Relaxed crystal structures

Pb2NiWO6 (Fm-3m), relaxed in r2SCAN+U:
{"group": "Fm-3m", "cell": {"a": 7.954}, "sites": [["Pb", "8c", 0.25, 0.25, 0.25], ["Ni", "4a", 0, 0, 0], ["W", "4b", 0.5, 0.5, 0.5], ["O", "24e", 0.2587, 0, 0]]}

PbNi3O6 (R3), relaxed in r2SCAN+U:
{"group": "R3", "cell": {"a": 5.14, "c": 13.593}, "sites": [["Pb", "3a", 0, 0, 0.15], ["Ni", "3a", 0, 0, 0.3604], ["Ni", "3a", 0, 0, 0.6674], ["Ni", "3a", 0, 0, 0.8757], ["O", "9b", 0.3014, 0.0166, 0.2758], ["O", "9b", 0.7281, 0.0544, 0.7676]]}

Pb2Ni3O8 (C2/m), relaxed in r2SCAN+U:
{"group": "C2/m", "cell": {"a": 14.336, "b": 6.361, "c": 5.006, "beta": 131.45}, "sites": [["Pb", "4f", 0.25, 0.25, -0.5], ["Ni", "2a", 0, 0, 0], ["Ni", "2b", 0, 0.5, 0], ["Ni", "2d", 0, 0.5, 0.5], ["O", "4i", 0.6451, 0, 0.0657], ["O", "4i", 0.1628, 0, 0.1315], ["O", "8j", 0.0657, 0.2861, 0.3421]]}

Ni5W2O12 (R-3), relaxed in r2SCAN+U:
{"group": "R-3", "cell": {"a": 5.003, "c": 27.253}, "sites": [["Ni", "3a", 0, 0, 0], ["Ni", "6c", 0, 0, 0.3238], ["Ni", "6c", 0, 0, 0.1663], ["W", "6c", 0, 0, 0.4265], ["O", "18f", 0.3287, 0.9584, 0.039], ["O", "18f", 0.3354, 0.3487, 0.125]]}

Ni5W2O12 (P-31m), relaxed in r2SCAN+U:
{"group": "P-31m", "cell": {"a": 4.986, "c": 9.251}, "sites": [["Ni", "1a", 0, 0, 0], ["Ni", "2c", "1/3", "2/3", 0], ["Ni", "2d", "1/3", "2/3", 0.5], ["W", "2e", 0, 0, 0.283], ["O", "6k", 0.2947, 0, 0.1201], ["O", "6k", 0.681, 0, 0.3766]]}

PbNi3O6 (P-31m), relaxed in r2SCAN+U:
{"group": "P-31m", "cell": {"a": 5.025, "c": 5.431}, "sites": [["Ni", "1a", 0, 0, 0], ["Ni", "2c", "1/3", "2/3", 0], ["Pb", "1b", 0, 0, 0.5], ["O", "6k", 0.3039, 0, 0.197]]}
